Relaxed structures: P63/mmc Mg(0001) on P4/mbm Nb3B2(100)

12 cells of Mg(0001) on 5 of Nb3B2(100), with [11-20] along [010]; the film is strained by +0.7% and −1.4% in the plane and +0.3% along its normal. The learned potential PET-MAD placed the film on the substrate, for up to three pairs of terminations. DFT then relaxed up to 6 Å on each side of the interface, with the rest of the substrate held and the rest of the film rigid, and the same atoms of each slab alone.

The interface (B40Mg60Nb60), relaxed in r2SCAN+rVV10:
160
Lattice="0 6.195 0 -16.445 0 0 0 0 38.4" pbc="T T F"
Nb -14.801 0.939 7.341
Nb -11.511 0.939 7.341
Nb -8.223 0.939 7.341
Nb -4.934 0.939 7.341
Nb -1.645 0.939 7.341
B -13.157 5.634 7.834
B -9.868 5.634 7.834
B -6.579 5.634 7.834
B -3.29 5.634 7.834
B 0 5.634 7.834
Nb -13.155 3.101 8.155
Nb -9.866 3.101 8.155
Nb -6.577 3.101 8.155
Nb -3.288 3.101 8.155
Nb 0.001 3.101 8.155
B -13.157 0.735 9.018
B -9.868 0.735 9.018
B -6.579 0.735 9.018
B -3.29 0.735 9.018
B -0.001 0.735 9.018
Nb -14.8 5.103 9.434
Nb -11.511 5.103 9.434
Nb -8.222 5.103 9.434
Nb -4.933 5.103 9.434
Nb -1.644 5.103 9.434
Nb -14.799 2.001 10.279
Nb -11.51 2.001 10.279
Nb -8.221 2.001 10.279
Nb -4.932 2.001 10.279
Nb -1.643 2.001 10.279
B -13.156 3.747 10.723
B -9.867 3.747 10.723
B -6.578 3.747 10.723
B -3.289 3.747 10.723
B 0 3.747 10.723
Nb -13.156 0.007 11.393
Nb -9.867 0.007 11.393
Nb -6.578 0.007 11.393
Nb -3.289 0.007 11.393
Nb 0 0.007 11.393
B -13.156 2.443 12.032
B -9.867 2.443 12.032
B -6.578 2.443 12.032
B -3.289 2.443 12.032
B 0 2.443 12.032
Nb -14.801 4.204 12.484
Nb -11.511 4.204 12.484
Nb -8.223 4.204 12.484
Nb -4.934 4.204 12.484
Nb -1.645 4.204 12.484
Nb -14.801 1.107 13.368
Nb -11.511 1.107 13.368
Nb -8.223 1.107 13.368
Nb -4.934 1.107 13.368
Nb -1.645 1.107 13.368
B -13.159 5.546 13.835
B -9.867 5.544 13.831
B -6.576 5.548 13.835
B -3.289 5.548 13.833
B 0.001 5.543 13.836
Nb -13.159 3.102 14.46
Nb -9.861 3.106 14.463
Nb -6.575 3.111 14.475
Nb -3.291 3.11 14.468
Nb -0.004 3.106 14.47
B -9.857 0.652 15.135
B -6.577 0.659 15.146
B -3.289 0.658 15.143
B -0.006 0.65 15.144
B -13.16 0.64 15.15
Nb -14.802 5.113 15.586
Nb -11.514 5.112 15.578
Nb -8.221 5.116 15.585
Nb -4.933 5.118 15.59
Nb -1.643 5.115 15.583
Nb -14.813 1.968 16.425
Nb -11.509 1.971 16.409
Nb -8.214 1.997 16.46
Nb -4.933 2.004 16.462
Nb -1.644 1.992 16.453
B -13.159 3.808 16.818
B -9.862 3.818 16.843
B -6.585 3.828 16.898
B -3.278 3.821 16.864
B -0.008 3.822 16.861
Nb -9.936 0.014 17.615
Nb -6.561 0.02 17.638
Nb -3.278 0.003 17.633
Nb -16.403 0.027 17.661
Nb -13.157 0.023 17.763
B -13.153 2.495 18.002
B -9.879 2.532 18.076
B -0.015 2.529 18.119
B -3.27 2.557 18.084
B -6.576 2.551 18.159
Nb -14.769 4.061 18.51
Nb -11.542 4.062 18.5
Nb -8.273 4.215 18.587
Nb -4.928 4.204 18.571
Nb -1.603 4.204 18.568
Mg -8.294 1.358 19.424
Mg -1.753 1.413 19.583
Mg -4.78 1.459 19.551
Mg -13.164 1.776 20.317
Mg -10.511 6.033 20.585
Mg -15.955 5.945 20.653
Mg -16.116 2.941 20.807
Mg -3.28 5.337 20.813
Mg -6.556 5.797 20.816
Mg -10.116 3.067 20.866
Mg -13.169 4.808 20.89
Mg -6.702 3.025 20.967
Mg -3.236 2.768 22.336
Mg -11.437 1.396 23.197
Mg -0.554 1.369 23.243
Mg -8.63 6.012 23.18
Mg -5.877 1.329 23.313
Mg -14.217 3.014 23.274
Mg -0.624 4.479 23.279
Mg -8.595 2.924 23.421
Mg -11.387 4.5 23.363
Mg -5.78 4.454 23.42
Mg -14.233 6.125 23.362
Mg -3.212 6.064 23.562
Mg -13.222 1.398 25.942
Mg -7.74 1.398 25.942
Mg -2.258 1.398 25.942
Mg -15.963 2.947 25.942
Mg -10.481 2.947 25.942
Mg -4.999 2.947 25.942
Mg -13.222 4.495 25.942
Mg -7.74 4.495 25.942
Mg -2.258 4.495 25.942
Mg -15.963 6.044 25.942
Mg -10.481 6.044 25.942
Mg -4.999 6.044 25.942
Mg -11.42 1.397 28.543
Mg -5.938 1.397 28.543
Mg -0.457 1.397 28.543
Mg -14.161 2.946 28.543
Mg -8.679 2.946 28.543
Mg -3.197 2.946 28.543
Mg -11.42 4.495 28.543
Mg -5.938 4.495 28.543
Mg -0.457 4.495 28.543
Mg -14.161 6.043 28.543
Mg -8.679 6.043 28.543
Mg -3.197 6.043 28.543
Mg -13.221 1.397 31.164
Mg -7.739 1.397 31.164
Mg -2.258 1.397 31.164
Mg -15.962 2.945 31.164
Mg -10.48 2.945 31.164
Mg -4.999 2.945 31.164
Mg -13.221 4.494 31.164
Mg -7.739 4.494 31.164
Mg -2.258 4.494 31.164
Mg -15.962 6.043 31.164
Mg -10.48 6.043 31.164
Mg -4.999 6.043 31.164

The strained slab of P63/mmc Mg(0001) alone (Mg60), relaxed in r2SCAN+rVV10:
60
Lattice="0 6.195 0 -16.445 0 0 0 0 24" pbc="T T F"
Mg -13.226 1.403 6.782
Mg -7.744 1.403 6.782
Mg -2.261 1.404 6.785
Mg -15.966 2.952 6.784
Mg -10.485 2.952 6.781
Mg -5.003 2.953 6.783
Mg -13.225 4.501 6.784
Mg -7.744 4.502 6.785
Mg -2.26 4.5 6.782
Mg -15.966 6.05 6.783
Mg -10.483 6.049 6.785
Mg -5.002 6.05 6.782
Mg -11.43 1.408 9.403
Mg -5.947 1.408 9.402
Mg -0.465 1.408 9.405
Mg -14.17 2.957 9.403
Mg -8.689 2.957 9.403
Mg -3.205 2.957 9.403
Mg -11.428 4.504 9.403
Mg -5.948 4.505 9.405
Mg -0.465 4.506 9.403
Mg -14.168 6.055 9.405
Mg -8.688 6.056 9.406
Mg -3.208 6.054 9.404
Mg -13.225 1.403 11.998
Mg -7.743 1.403 11.998
Mg -2.262 1.403 11.998
Mg -15.966 2.952 11.998
Mg -10.484 2.952 11.998
Mg -5.003 2.952 11.998
Mg -13.225 4.501 11.998
Mg -7.743 4.501 11.998
Mg -2.262 4.501 11.998
Mg -15.966 6.049 11.998
Mg -10.484 6.049 11.998
Mg -5.003 6.049 11.998
Mg -11.423 1.403 14.598
Mg -5.942 1.403 14.598
Mg -0.46 1.403 14.598
Mg -14.164 2.951 14.598
Mg -8.682 2.951 14.598
Mg -3.201 2.951 14.598
Mg -11.423 4.5 14.598
Mg -5.942 4.5 14.598
Mg -0.46 4.5 14.598
Mg -14.164 6.049 14.598
Mg -8.682 6.049 14.598
Mg -3.201 6.049 14.598
Mg -13.225 1.402 17.219
Mg -7.743 1.402 17.219
Mg -2.261 1.402 17.219
Mg -15.965 2.951 17.219
Mg -10.484 2.951 17.219
Mg -5.002 2.951 17.219
Mg -13.225 4.499 17.219
Mg -7.743 4.499 17.219
Mg -2.261 4.499 17.219
Mg -15.965 6.048 17.219
Mg -10.484 6.048 17.219
Mg -5.002 6.048 17.219

The interface (B40Mg60Nb60), relaxed in r2SCAN+rVV10:
160
Lattice="0 6.195 0 -16.445 0 0 0 0 38.4" pbc="T T F"
Nb -13.157 0.138 7.3
Nb -9.868 0.138 7.3
Nb -6.579 0.138 7.3
Nb -3.29 0.138 7.3
Nb -0.001 0.138 7.3
B -13.156 2.314 8.118
B -9.867 2.314 8.118
B -6.578 2.314 8.118
B -3.289 2.314 8.118
B 0 2.314 8.118
Nb -14.799 4.157 8.376
Nb -11.51 4.157 8.376
Nb -8.221 4.157 8.376
Nb -4.932 4.157 8.376
Nb -1.643 4.157 8.376
Nb -14.8 1.044 9.26
Nb -11.511 1.044 9.26
Nb -8.222 1.044 9.26
Nb -4.933 1.044 9.26
Nb -1.644 1.044 9.26
B -13.157 5.496 9.64
B -9.868 5.496 9.64
B -6.579 5.496 9.64
B -3.29 5.496 9.64
B -0.001 5.496 9.64
Nb -13.156 3.108 10.329
Nb -9.867 3.108 10.329
Nb -6.578 3.108 10.329
Nb -3.289 3.108 10.329
Nb 0 3.108 10.329
B -13.156 0.637 11.018
B -9.867 0.637 11.018
B -6.578 0.637 11.018
B -3.289 0.637 11.018
B 0 0.637 11.018
Nb -14.8 5.087 11.44
Nb -11.511 5.087 11.44
Nb -8.222 5.087 11.44
Nb -4.933 5.087 11.44
Nb -1.644 5.087 11.44
Nb -14.8 1.992 12.34
Nb -11.511 1.992 12.34
Nb -8.222 1.992 12.34
Nb -4.933 1.992 12.34
Nb -1.644 1.992 12.34
B -13.156 3.752 12.773
B -9.867 3.752 12.773
B -6.578 3.752 12.773
B -3.289 3.752 12.773
B 0 3.752 12.773
Nb -13.156 0 13.427
Nb -9.867 0 13.427
Nb -6.578 0 13.427
Nb -3.289 0 13.427
Nb 0 0 13.427
B -9.864 2.448 14.069
B 0 2.45 14.059
B -13.153 2.451 14.075
B -6.575 2.452 14.092
B -3.294 2.454 14.09
Nb -14.796 4.229 14.542
Nb -11.517 4.225 14.543
Nb -8.216 4.223 14.548
Nb -1.652 4.226 14.543
Nb -4.93 4.228 14.566
Nb -14.795 1.097 15.388
Nb -11.517 1.097 15.399
Nb -8.217 1.097 15.412
Nb -4.929 1.107 15.429
Nb -1.647 1.095 15.387
B -16.435 5.546 15.888
B -13.171 5.541 15.932
B -9.878 5.546 15.911
B -3.282 5.543 15.938
B -6.559 5.546 15.957
Nb -16.435 3.086 16.448
Nb -13.166 3.102 16.506
Nb -9.879 3.089 16.475
Nb -6.564 3.105 16.549
Nb -3.283 3.107 16.555
B -16.427 0.703 17.106
B -13.165 0.703 17.154
B -9.886 0.693 17.162
B -6.577 0.707 17.2
B -3.269 0.711 17.152
Nb -8.252 5.123 17.636
Nb -1.589 5.132 17.633
Nb -11.532 5.13 17.656
Nb -14.845 5.151 17.7
Nb -4.89 5.179 17.735
Nb -1.581 1.904 18.41
Nb -14.765 2.019 18.427
Nb -11.529 2.004 18.442
Nb -8.288 2.008 18.437
Nb -4.933 1.998 18.521
B -0.017 3.654 18.628
B -9.895 3.762 18.691
B -13.183 3.759 18.773
B -6.563 3.763 18.823
B -3.162 3.709 18.855
Mg -6.913 6.002 19.985
Mg -9.924 6.099 19.975
Mg -13.107 5.939 20.069
Mg -2.292 5.714 20.424
Mg -4.746 4.15 20.648
Mg -16.081 0.899 20.729
Mg -15.71 4.082 20.731
Mg -10.083 2.999 20.903
Mg -13.057 2.651 20.951
Mg -7.146 2.74 20.971
Mg -2.199 2.7 21.037
Mg -4.662 1.027 21.23
Mg -11.344 5.512 22.957
Mg -8.603 0.95 23.075
Mg -14.087 0.89 23.278
Mg -5.932 5.558 23.321
Mg -0.379 5.55 23.304
Mg -0.299 2.492 23.417
Mg -14.062 4.042 23.414
Mg -8.614 4.061 23.372
Mg -3.132 4.135 23.409
Mg -2.978 0.98 23.526
Mg -11.37 2.405 23.501
Mg -5.775 2.502 23.544
Mg -15.853 0.936 25.989
Mg -10.371 0.936 25.989
Mg -4.89 0.936 25.989
Mg -13.112 2.484 25.989
Mg -7.63 2.484 25.989
Mg -2.149 2.484 25.989
Mg -15.853 4.033 25.989
Mg -10.371 4.033 25.989
Mg -4.89 4.033 25.989
Mg -13.112 5.582 25.989
Mg -7.63 5.582 25.989
Mg -2.149 5.582 25.989
Mg -14.051 0.935 28.589
Mg -8.57 0.935 28.589
Mg -3.088 0.935 28.589
Mg -11.31 2.484 28.589
Mg -5.829 2.484 28.589
Mg -0.347 2.484 28.589
Mg -14.051 4.033 28.589
Mg -8.57 4.033 28.589
Mg -3.088 4.033 28.589
Mg -11.31 5.581 28.589
Mg -5.829 5.581 28.589
Mg -0.347 5.581 28.589
Mg -15.852 0.934 31.21
Mg -10.371 0.934 31.21
Mg -4.889 0.934 31.21
Mg -13.112 2.483 31.21
Mg -7.63 2.483 31.21
Mg -2.148 2.483 31.21
Mg -15.852 4.032 31.21
Mg -10.371 4.032 31.21
Mg -4.889 4.032 31.21
Mg -13.112 5.581 31.21
Mg -7.63 5.581 31.21
Mg -2.148 5.581 31.21

The interface (B40Mg60Nb60), relaxed in r2SCAN+rVV10:
160
Lattice="0 6.195 0 -16.445 0 0 0 0 38.4" pbc="T T F"
B -13.161 2.503 7.203
B -9.872 2.503 7.203
B -6.583 2.503 7.203
B -3.294 2.503 7.203
B -0.005 2.503 7.203
Nb -14.803 4.107 7.44
Nb -11.514 4.107 7.44
Nb -8.225 4.107 7.44
Nb -4.936 4.107 7.44
Nb -1.647 4.107 7.44
Nb -14.803 1.064 8.202
Nb -11.514 1.064 8.202
Nb -8.225 1.064 8.202
Nb -4.936 1.064 8.202
Nb -1.647 1.064 8.202
B -13.157 5.501 8.732
B -9.868 5.501 8.732
B -6.579 5.501 8.732
B -3.29 5.501 8.732
B -0.001 5.501 8.732
Nb -13.156 3.086 9.403
Nb -9.867 3.086 9.403
Nb -6.578 3.086 9.403
Nb -3.289 3.086 9.403
Nb 0 3.086 9.403
B -13.157 0.643 9.98
B -9.868 0.643 9.98
B -6.579 0.643 9.98
B -3.29 0.643 9.98
B -0.001 0.643 9.98
Nb -14.8 5.101 10.48
Nb -11.511 5.101 10.48
Nb -8.222 5.101 10.48
Nb -4.933 5.101 10.48
Nb -1.644 5.101 10.48
Nb -14.8 1.97 11.336
Nb -11.511 1.97 11.336
Nb -8.222 1.97 11.336
Nb -4.933 1.97 11.336
Nb -1.644 1.97 11.336
B -13.155 3.756 11.824
B -9.866 3.756 11.824
B -6.577 3.756 11.824
B -3.288 3.756 11.824
B 0.001 3.756 11.824
Nb -13.156 0 12.444
Nb -9.867 0 12.444
Nb -6.578 0 12.444
Nb -3.289 0 12.444
Nb 0 0 12.444
B -13.156 2.443 13.098
B -9.867 2.443 13.098
B -6.578 2.443 13.098
B -3.289 2.443 13.098
B 0 2.443 13.098
Nb -11.514 4.204 13.549
Nb -14.808 4.199 13.567
Nb -8.223 4.2 13.552
Nb -4.931 4.201 13.563
Nb -1.643 4.197 13.576
Nb -14.809 1.094 14.434
Nb -11.514 1.105 14.397
Nb -8.222 1.097 14.402
Nb -4.932 1.095 14.417
Nb -1.638 1.092 14.446
B -16.442 5.523 14.933
B -13.163 5.548 14.871
B -9.849 5.546 14.854
B -6.584 5.536 14.879
B -3.284 5.532 14.904
Nb -13.174 3.071 15.529
Nb -9.854 3.081 15.528
Nb -6.593 3.077 15.547
Nb -16.443 3.061 15.606
Nb -3.282 3.072 15.572
B -13.149 0.66 16.215
B -9.862 0.669 16.187
B -6.601 0.662 16.194
B -3.285 0.661 16.211
B -16.428 0.662 16.274
Nb -11.494 5.125 16.557
Nb -8.227 5.118 16.628
Nb -14.778 5.113 16.676
Nb -4.957 5.121 16.65
Nb -1.651 5.112 16.703
Nb -11.509 2.028 17.408
Nb -4.978 1.974 17.419
Nb -14.729 1.946 17.545
Nb -1.637 1.934 17.544
Nb -8.257 1.968 17.451
B -13.094 3.867 17.765
B -9.874 3.882 17.836
B -16.441 3.837 17.905
B -6.631 3.858 17.864
B -3.352 3.861 17.864
Nb -6.647 0.047 18.631
Nb -3.462 0.101 18.616
Nb -9.929 0.014 18.661
Nb -16.333 6.108 18.732
Nb -12.701 6.11 18.669
Mg -8.261 3.974 19.737
Mg -5.03 4 19.682
Mg -1.98 4.17 19.738
Mg -16.215 2.55 20.119
Mg -13.685 3.859 20.106
Mg -10.948 2.317 20.434
Mg -2.062 0.997 20.933
Mg -8.233 0.805 21.034
Mg -13.953 0.866 21.01
Mg -5.131 0.889 20.997
Mg -11.05 5.42 21.209
Mg -16.215 5.256 21.476
Mg -6.527 4.32 22.589
Mg -3.825 2.581 23.32
Mg -14.796 2.695 23.293
Mg -9.257 2.701 23.282
Mg -3.723 5.666 23.345
Mg -11.967 1.063 23.511
Mg -6.55 1.133 23.635
Mg -1.146 3.986 23.602
Mg -12.025 4.083 23.583
Mg -9.238 5.737 23.647
Mg -0.931 0.949 23.661
Mg -14.605 5.724 23.767
Mg -13.768 1.03 26.156
Mg -8.286 1.03 26.156
Mg -2.804 1.03 26.156
Mg -11.027 2.579 26.156
Mg -5.545 2.579 26.156
Mg -0.064 2.579 26.156
Mg -13.768 4.128 26.156
Mg -8.286 4.128 26.156
Mg -2.804 4.128 26.156
Mg -11.027 5.676 26.156
Mg -5.545 5.676 26.156
Mg -0.064 5.676 26.156
Mg -11.966 1.03 28.756
Mg -6.484 1.03 28.756
Mg -1.002 1.03 28.756
Mg -14.707 2.578 28.756
Mg -9.225 2.578 28.756
Mg -3.743 2.578 28.756
Mg -11.966 4.127 28.756
Mg -6.484 4.127 28.756
Mg -1.002 4.127 28.756
Mg -14.707 5.676 28.756
Mg -9.225 5.676 28.756
Mg -3.743 5.676 28.756
Mg -13.767 1.029 31.377
Mg -8.286 1.029 31.377
Mg -2.804 1.029 31.377
Mg -11.026 2.578 31.377
Mg -5.545 2.578 31.377
Mg -0.063 2.578 31.377
Mg -13.767 4.127 31.377
Mg -8.286 4.127 31.377
Mg -2.804 4.127 31.377
Mg -11.026 5.675 31.377
Mg -5.545 5.675 31.377
Mg -0.063 5.675 31.377
